Relaxed surfaces of Li2KSbTe4 (I-42m)

Miller indices refer to the conventional cell with roughly a = 7.8 Å, c = 9.2 Å. A slab's termination, or an adsorbate's site, needn't be the most stable one. Unless it was free, the lattice is the bulk crystal's, which may come from another functional.

A (112) slab (4 K, 8 Li, 4 Sb and 16 Te atoms), relaxed in r2SCAN+rVV10 with the first 13 atoms held:
32
Lattice="7.0998 0 0 0 10.7937 0 0 0 29.889" pbc="T T F"
K 2.21 0 13.919
Li 5.76 2.698 13.919
Sb 2.21 5.397 13.919
Li 5.76 8.095 13.919
Te 4.918 5.397 14.196
Te 5.617 0 14.793
Te 1.204 3.158 15.096
Te 1.204 7.636 15.096
Sb 6.312 0 17.425
Li 2.763 2.698 17.425
K 6.312 5.397 17.425
Li 2.763 8.095 17.425
Te 1.921 0 17.703
Te 3.664 0 8.152
Te 1.139 0 9.476
Sb 5.291 0 10.375
Li 1.807 2.47 10.639
K 5.03 5.397 10.627
Li 1.807 8.324 10.639
Te 1.442 5.397 11.248
Te 4.268 2.193 11.737
Te 4.268 8.6 11.737
Te 2.575 5.397 18.294
Te 5.318 2.217 18.676
Te 5.318 8.577 18.676
Li 0.1 3.199 20.44
Li 0.1 7.595 20.44
K 3.574 0 20.919
Sb 3.274 5.397 20.957
Te 5.955 5.397 21.407
Te 2.265 3.138 22.057
Te 2.265 7.655 22.057

A (100) slab (3 K, 6 Li, 3 Sb and 12 Te atoms), relaxed in r2SCAN+rVV10:
24
Lattice="7.6323 0 0 0 9.2262 0 0 0 26.3586" pbc="T T F"
Te 6.039 3.042 7.694
Te 1.593 6.184 7.694
K 0 0 9.185
Sb 0 4.613 9.193
Li 4.102 2.838 9.639
Li 3.53 6.388 9.639
Te 1.59 3.069 10.826
Te 6.042 6.158 10.826
Te 5.471 1.509 11.618
Te 2.161 7.718 11.618
Sb 3.816 0 13.179
Li 0 2.368 13.179
K 3.816 4.613 13.179
Li 0 6.858 13.179
Te 2.161 1.509 14.741
Te 5.471 7.718 14.741
Te 6.042 3.069 15.532
Te 1.59 6.158 15.532
Li 3.53 2.838 16.72
Li 4.102 6.388 16.72
K 0 0 17.174
Sb 0 4.613 17.165
Te 1.593 3.042 18.665
Te 6.039 6.184 18.665

A (101) slab (6 K, 12 Li, 6 Sb and 24 Te atoms), relaxed in r2SCAN+rVV10 with the first 26 atoms held:
48
Lattice="7.0998 0 0 1.105 12.8721 0 0 0 33.2026" pbc="T T F"
Li 4.655 6.084 12.191
Li 1.658 12.52 12.191
Te 3.096 0.675 12.927
Te 7.199 7.111 12.927
K 1.105 3.821 13.661
K 5.207 10.257 13.661
Te 4.512 4.298 14.394
Te 1.514 10.734 14.394
Li 4.655 1.558 15.131
Li 1.658 7.994 15.131
Te 7.199 1.814 16.369
Te 4.201 8.25 16.369
Sb 5.207 5.732 16.601
Sb 2.21 12.168 16.601
Te 0.816 5.883 16.834
Te 4.918 12.319 16.834
Li 1.658 3.469 18.072
Li 5.76 9.905 18.072
Te 4.201 4.496 18.808
Te 1.204 10.932 18.808
K 5.207 1.206 19.542
K 2.21 7.642 19.542
Te 1.514 1.683 20.275
Te 5.617 8.119 20.275
Li 5.76 5.379 21.012
Li 2.763 11.816 21.012
K 6.942 0.266 7.992
Te 3.377 0.435 8.496
Te 7.223 6.946 8.552
Li 4.641 10.851 9.839
Li 0.445 4.654 10.001
Te 3.217 4.525 10.327
Te 7.301 10.888 10.519
Sb 4.014 1.958 10.688
Sb 1.068 8.289 10.652
Te 6.751 2.099 10.908
Te 3.781 8.439 10.866
Te 1.146 5.556 22.347
Te 5.384 12.082 22.257
Sb 2.22 3.06 22.548
Sb 6.342 9.52 22.504
Te 1.959 9.699 22.699
Te 4.884 3.524 22.863
Li 6.118 1.102 23.214
Li 3.14 7.214 23.348
Te 1.223 1.727 24.688
Te 5.354 8.306 24.696
K 3.67 11.412 25.188

A (301) slab (5 K, 10 Li, 5 Sb and 20 Te atoms), relaxed in r2SCAN+rVV10 with the first 15 atoms held:
40
Lattice="7.6323 0 0 3.8162 14.3558 0 0 0 29.246" pbc="T T F"
Te 2.233 4.779 12.685
Li 3.816 13.536 12.784
Te 9.215 9.399 13.285
K 3.816 1.404 13.397
Te 5.399 7.765 13.508
Li 7.632 3.627 14.01
Te 6.049 12.385 14.108
Sb 3.816 5.851 14.623
Te 9.865 13.673 15.138
Li 7.632 8.074 15.236
Te 5.399 3.937 15.737
K 3.816 10.298 15.849
Te 1.583 2.303 15.961
Li 7.632 12.522 16.462
Te 2.233 6.923 16.561
Te 6.194 1.375 7.659
Te 1.607 4.557 8.477
K 4.173 12.776 8.517
Sb 7.742 2.571 9.517
Li 4.404 1.033 9.753
Te 6.047 10.226 10.198
Li 3.571 4.316 10.381
Te 1.733 0.693 10.712
K 7.642 6.884 10.936
Te 9.329 13.135 10.987
Te 5.993 3.473 11.448
Li 4.075 9.697 12.11
Sb 7.631 11.317 12.143
Sb 7.612 0.41 17.122
Li 4.02 1.994 17.218
Te 6.017 8.048 17.508
Te 5.553 12.988 18.195
K 7.622 4.819 18.397
Te 9.086 11.161 18.485
Te 6.03 1.473 19.015
Li 3.881 8.256 19.412
Sb 7.508 9.148 19.518
Li 3.898 11.545 19.849
Te 9.152 7.297 20.573
Te 5.489 9.763 21.237

A (110) slab (3 K, 6 Li, 3 Sb and 12 Te atoms), relaxed in r2SCAN+rVV10:
24
Lattice="7.0998 0 0 -1.105 7.0133 0 0 0 31.7506" pbc="T T F"
Te 0.848 1.557 8.386
Li 1.442 6.425 8.693
Te -0.226 4.499 9.979
Sb 0.018 0.07 10.502
K 3.186 3.44 10.526
Te 4.391 0.19 10.633
Te 1.025 1.215 12.769
Li -0.319 3.667 13.014
Li 2.451 6.972 13.267
Te 4.164 4.723 13.628
K 0.117 0.015 15.875
Te 3.842 0.854 15.875
Sb 3.215 3.494 15.875
Te 0.511 3.834 15.875
Te 4.164 4.723 18.123
Li 2.451 6.972 18.483
Li -0.319 3.667 18.737
Te 1.025 1.215 18.981
Te 4.391 0.19 21.118
Sb 0.018 0.07 21.249
K 3.186 3.44 21.225
Te -0.226 4.499 21.772
Li 1.442 6.425 23.058
Te 0.848 1.557 23.365

A (103) slab (4 K, 8 Li, 4 Sb and 16 Te atoms), relaxed in r2SCAN+rVV10 with the first 12 atoms held:
32
Lattice="7.6323 0 0 3.8162 12.3429 0 0 0 26.257" pbc="T T F"
K 7.632 10.527 11.346
Te 6.049 0.835 11.948
Te 5.399 4.941 11.927
Li 3.816 2.586 12.059
Sb 3.816 6.988 12.772
Li 3.816 11.39 13.485
Te 2.233 0.798 13.596
Te 5.399 9.035 13.617
K 7.632 3.448 14.198
Te 2.233 6.098 14.8
Te 9.215 10.204 14.78
Li 7.632 7.85 14.911
Te 5.845 2.341 7.874
Te 8.501 9.485 8.12
Li 4.289 0.075 8.316
K 4.016 5.358 8.631
Te 6.283 8.084 8.992
Te 5.423 12.077 9.026
Li 4.269 9.73 9.628
Sb 7.582 1.743 9.847
Te 9.981 8.083 10.542
Li 7.646 6.278 10.636
Te 1.553 3.793 10.716
Sb 7.517 12.125 15.685
Li 3.817 4.327 16.128
Te 5.428 1.947 16.398
Te 6.151 5.914 16.57
K 3.876 8.536 16.807
Li 0.412 0.885 16.956
Te 5.979 11.238 17.696
Te 1.703 3.182 17.77
Sb 6.804 3.946 18.337

A (213) slab (5 K, 10 Li, 5 Sb and 20 Te atoms), relaxed in r2SCAN+rVV10 with the first 17 atoms held:
40
Lattice="7.0998 0 0 -2.9974 16.566 0 0 0 28.8958" pbc="T T F"
Li -1.34 10.881 12.066
Te -1.483 13.703 12.35
Sb 2.21 8.244 12.637
Te 4.918 8.302 12.908
Li 5.76 5.606 13.208
Te 1.204 10.681 13.314
K 2.21 2.969 13.779
Te 1.204 6.305 14.262
Li 5.76 0.332 14.351
Te 5.617 3.154 14.634
Sb -0.787 14.26 14.922
Te 1.921 14.319 15.193
Li 2.763 11.623 15.493
Te 1.204 0.132 15.598
K -0.787 8.986 16.064
Te -1.794 12.322 16.546
Li 2.763 6.349 16.635
Te 3.497 1.729 8.246
Te 0.912 2.316 9.446
Li 1.667 5.005 10.069
Te 1.224 7.766 10.195
Li 2.286 0.224 10.349
Sb 5.161 2.395 10.367
Te 4.135 4.766 11.241
K 2.114 13.671 11.692
Te 4.254 0.424 12.158
Li 3.241 1.51 17.024
Te 2.455 9.194 17.126
Sb 6.318 3.739 17.226
Te 1.925 3.853 17.657
Te 5.434 6.21 18.043
K 3.605 15.055 18.253
Li 0.106 11.448 18.694
Li 0.62 7.619 18.793
Te 5.254 1.867 18.912
Sb 3.359 10.008 19.646
Te 2.226 12.446 20.052
Te -0.935 9.348 20.311
K 3.5 4.962 20.564
Te 1.757 8.29 21.192

A (001) slab (3 K, 6 Li, 3 Sb and 12 Te atoms), relaxed in r2SCAN+rVV10 with the first 8 atoms held:
24
Lattice="7.6323 0 0 0 7.6323 0 0 0 27.8506" pbc="T T F"
Te 5.399 2.233 12.393
Te 2.233 5.399 12.393
Li 3.816 0 13.151
Li 0 3.816 13.151
Te 1.583 1.583 13.909
Te 6.049 6.049 13.909
Sb 0 0 15.458
K 3.816 3.816 15.458
Te 5.619 1.658 7.26
Te 0.154 0.091 7.607
Li 7.086 3.382 8.812
Li 4.094 0.208 9.022
Te 1.881 1.897 9.025
Te 5.464 5.499 9.423
Sb 3.745 3.754 10.751
K 7.603 7.585 11.182
Te 6 1.647 16.911
Te 1.648 6 17.368
Li 0.203 3.57 17.65
Li 4.079 7.441 17.645
Te 2.454 2.098 18.747
Te 5.551 5.193 18.747
Sb 3.023 4.625 19.651
K 7.406 0.242 19.784

A (111) slab (10 K, 20 Li, 10 Sb and 40 Te atoms), relaxed in r2SCAN+rVV10 with the first 28 atoms held:
80
Lattice="11.9739 0 0 2.2441 19.2704 0 0 0 27.2201" pbc="T T F"
Te 6.879 0.965 12.07
Te 4.861 4.962 12.07
Te 2.014 10.6 12.07
Te 11.97 14.598 12.07
Te 2.474 1.249 12.438
Te 9.583 10.884 12.438
Li 0.467 3.259 12.452
Li 10.008 8.076 12.452
Li 7.576 12.894 12.452
Li 5.143 17.711 12.452
Te 11.601 5.858 13.232
Te 6.736 15.493 13.232
K 8.231 4.156 13.617
Sb 5.799 8.974 13.617
K 3.366 13.791 13.617
Sb 12.908 18.609 13.617
Te 10.848 1.939 14.399
Te 8.001 7.577 14.399
Te 5.983 11.575 14.399
Te 3.136 17.213 14.399
Li 6.454 0.236 14.782
Li 4.021 5.053 14.782
Te 3.596 7.862 14.768
Li 1.589 9.871 14.782
Li 11.13 14.688 14.782
Te 10.705 17.497 14.768
Te 5.614 2.835 15.561
Te 12.723 12.47 15.561
Te 9.171 16.215 8.297
Sb 5.327 15.033 8.428
Te 4.688 2.033 8.536
Te 11.596 12.153 8.547
Sb 10.655 5.438 8.683
K 1.261 1.065 8.949
Li 7.455 18.592 8.942
K 8.597 10.422 9.048
Li 11.311 14.749 9.284
Te 7.775 14.17 9.525
Te 10.766 7.947 9.84
Te 5.049 17.441 9.751
Te 0.838 4.198 9.884
Te 3.6 13.658 10.044
Te 8.534 4.269 10.055
Li 4.059 11.053 10.399
Li 9.094 1.736 10.646
Li 6.861 6.255 10.655
Te 5.759 8.913 10.843
Li 2.599 16.195 10.836
Te 12.742 18.489 10.874
K 2.132 7.171 11.077
Sb 4.682 2.363 11.204
Sb 11.789 11.98 11.217
K 9.406 16.878 11.632
K 2.099 1.247 15.933
K 9.316 10.802 15.944
Sb 11.767 5.865 15.953
Sb 6.786 15.698 15.963
Li 7.142 5.32 16.364
Te 9.026 14.267 16.628
Li 4.513 11.834 16.716
Te 7.007 18.322 16.669
Te 2.112 4.674 16.763
Li 2.328 15.794 16.794
Li 9.765 1.88 16.883
Te 11.617 8.385 17.057
Te 9.697 4.55 17.322
Te 4.736 14.497 17.301
Li 9.168 7.154 18.019
Te 6.299 7.137 18.126
K 9.931 17.304 18.22
Sb 5.377 2.557 18.343
Sb 12.898 12.416 18.296
K 2.84 7.662 18.448
Te 3.22 11.206 19.028
Te 12.726 15.059 19.034
Te 9.729 0.493 19.113
Li 10.171 13.83 19.131
Te 10.715 11.213 19.337
Te 7.976 2.583 19.512
Te 5.449 5.064 19.712

A (114) slab (5 K, 10 Li, 5 Sb and 20 Te atoms), relaxed in r2SCAN+rVV10 with the first 16 atoms held:
40
Lattice="10.7937 0 0 5.3969 11.7382 0 0 0 26.5284" pbc="T T F"
Li 2.698 0.238 12.022
Li 8.095 0.238 12.022
Te 8.555 9.197 12.386
Te 13.033 9.197 12.386
Te 5.397 0.959 12.538
Te 10.794 0.113 12.899
Sb 5.397 3.626 13.082
K 10.794 3.626 13.082
Li 8.095 7.014 14.143
Li 13.492 7.014 14.143
Te 3.158 4.235 14.506
Te 7.636 4.235 14.506
Te 5.397 7.734 14.659
Te 10.794 6.889 15.02
Sb 5.397 10.401 15.203
K 10.794 10.401 15.203
Te 5.503 10.716 8.184
Sb 10.851 1.689 8.394
Te 10.648 9.994 8.593
Li 8.075 11.028 8.939
K 5.733 1.753 9.057
Te 2.361 2.035 9.983
Te 8.876 2.259 10.317
Li 2.602 4.757 10.341
Te 10.812 5.917 10.374
Li 8.248 4.902 10.522
Te 5.408 5.116 10.758
Sb 10.789 8.618 10.897
K 5.36 8.713 11.023
Li 2.318 1.764 15.762
Te 7.717 10.779 16.645
Te 10.91 2.719 17.023
Li 8.618 8.098 17.053
Li 8.249 3.259 17.159
Te 6.998 0.791 17.306
K 5.125 5.424 17.308
Sb 11.027 5.463 17.401
Te 14.783 11.324 17.514
Te 8.531 5.827 18.533
Te 12.974 6.64 18.751

A (310) slab (5 K, 10 Li, 5 Sb and 20 Te atoms), relaxed in r2SCAN+rVV10 with the first 18 atoms held:
40
Lattice="9.2262 0 0 -4.6131 12.0677 0 0 0 29.2192" pbc="T T F"
Sb 0 0 12.196
K 4.613 0 12.196
Te 1.549 6.239 12.607
Te 3.064 10.065 13.197
Li 2.307 3.62 13.403
Li 6.92 3.62 13.403
Te -1.549 9.243 13.608
Te 1.549 1.001 14.199
Sb 0 7.241 14.61
K 4.613 7.241 14.61
Te 6.162 1.412 15.021
Te -1.549 5.238 15.611
Li -2.307 10.861 15.816
Li 2.307 10.861 15.816
Te 3.064 4.416 16.022
Te 1.549 8.242 16.612
K 0 2.414 17.023
Sb 4.613 2.414 17.023
Te 6.256 4.153 7.752
Te 2.99 7.035 8.763
Li 5.584 2.057 9.279
K 0.1 4.831 9.618
Sb 4.612 5.083 9.676
Te -3.068 11.135 10.191
Te 3.193 2.9 10.575
Te 7.711 2.047 11.188
Li 2.866 8.184 11.213
Li -2.748 8.624 11.235
Te 6.186 5.979 11.731
Te -3.13 8.657 17.386
Li 6.474 6.026 17.906
Li 2.922 6.323 18.051
Te 2.948 11.615 18.389
Te 3.024 0.496 18.713
Te 6.22 3.571 18.974
K -0.017 9.41 19.433
Sb 4.57 9.669 19.422
Li 5.565 1.056 19.756
Te 3.18 7.64 20.522
Te -2.843 11 20.973

A (312) slab (6 K, 12 Li, 6 Sb and 24 Te atoms), relaxed in r2SCAN+rVV10 with the first 21 atoms held:
48
Lattice="7.0998 0 0 -2.2101 17.6988 0 0 0 30.3501" pbc="T T F"
K 1.105 1.025 12.411
Li 0.553 5.449 12.411
Sb 0 9.874 12.411
Li -0.553 14.299 12.411
Te 1.006 12.172 13.467
Te 0.696 7.788 14.016
Te 2.111 3.883 14.196
Te 0.289 16.164 14.38
Li 4.655 2.67 14.549
K 4.102 7.095 14.549
Li 3.55 11.52 14.549
Sb 2.997 15.944 14.549
Te 6.214 0.544 15.606
Te 3.693 13.858 16.154
Te 5.109 9.954 16.334
Te 5.497 4.536 16.519
Sb 1.105 4.316 16.688
Li 0.553 8.741 16.688
K 0 13.165 16.688
Li -0.553 17.59 16.688
Te 2.111 6.614 17.744
Te 5.378 3.712 8.184
Te 0.843 3.835 9.602
Li 6.164 1.728 9.713
Te 0.965 9.459 9.923
Sb 3.738 3.892 10.445
K 2.74 12.505 10.435
Li 3.245 8.108 10.88
Te 4.962 6.095 11.53
Te 4.626 1.674 11.91
Te 4.019 15.498 12.003
Te 4.404 10.217 12.273
Li 4.874 6.935 17.99
Te 1.779 2.183 18.275
Te 1.527 10.706 18.588
Te 1.434 15.728 18.645
K 5.21 1.558 18.743
Sb 4.286 10.661 18.899
Li 3.971 15.177 19.771
Li 1.091 13.077 20
Te 4.776 8.339 20.342
Te -1.584 12.918 20.59
K 1.216 8.223 20.85
Li 1.53 1.853 21.019
Sb 0.186 16.501 21.005
Te 4.623 17.457 21.287
Te 3.911 0.834 22.08
Te 0.246 14.182 22.481

A (101) slab (6 K, 12 Li, 6 Sb and 24 Te atoms), relaxed in r2SCAN+rVV10 with the first 26 atoms held:
48
Lattice="7.6323 0 0 0 11.9739 0 0 0 33.2026" pbc="T T F"
Li 3.816 5.332 12.191
Li 0 11.319 12.191
Te 6.049 3.739 12.927
Te 2.233 9.726 12.927
K 3.816 1.122 13.661
K 0 7.109 13.661
Te 2.233 4.492 14.394
Te 6.049 10.479 14.394
Li 0 2.899 15.131
Li 3.816 8.886 15.131
Te 1.583 0.892 16.369
Te 5.399 6.879 16.369
Sb 3.816 4.677 16.601
Sb 0 10.664 16.601
Te 5.399 2.474 16.834
Te 1.583 8.461 16.834
Li 3.816 0.467 18.072
Li 0 6.454 18.072
Te 2.233 4.861 18.808
Te 6.049 10.848 18.808
K 0 2.244 19.542
K 3.816 8.231 19.542
Te 6.049 5.614 20.275
Te 2.233 11.601 20.275
Li 3.816 4.021 21.012
Li 0 10.008 21.012
K 0.145 0.356 8.017
Te 6.034 3.441 8.527
Te 2.134 9.439 8.492
Li 0.247 7.853 9.767
Li 4.124 2.199 10.085
Te 1.782 5.642 10.355
Te 5.418 11.717 10.488
Sb 0.004 3.618 10.689
Sb 3.751 9.555 10.66
Te 5.348 7.354 10.855
Te 1.593 1.398 10.967
Te 5.409 1.968 22.236
Te 1.532 7.986 22.347
Sb 7.567 5.785 22.542
Sb 3.82 11.722 22.514
Te 1.602 3.623 22.715
Te 5.598 9.698 22.848
Li 0.308 1.167 23.117
Li 4.063 7.487 23.436
Te 5.95 5.901 24.71
Te 2.217 11.899 24.676
K 3.961 3.01 25.186
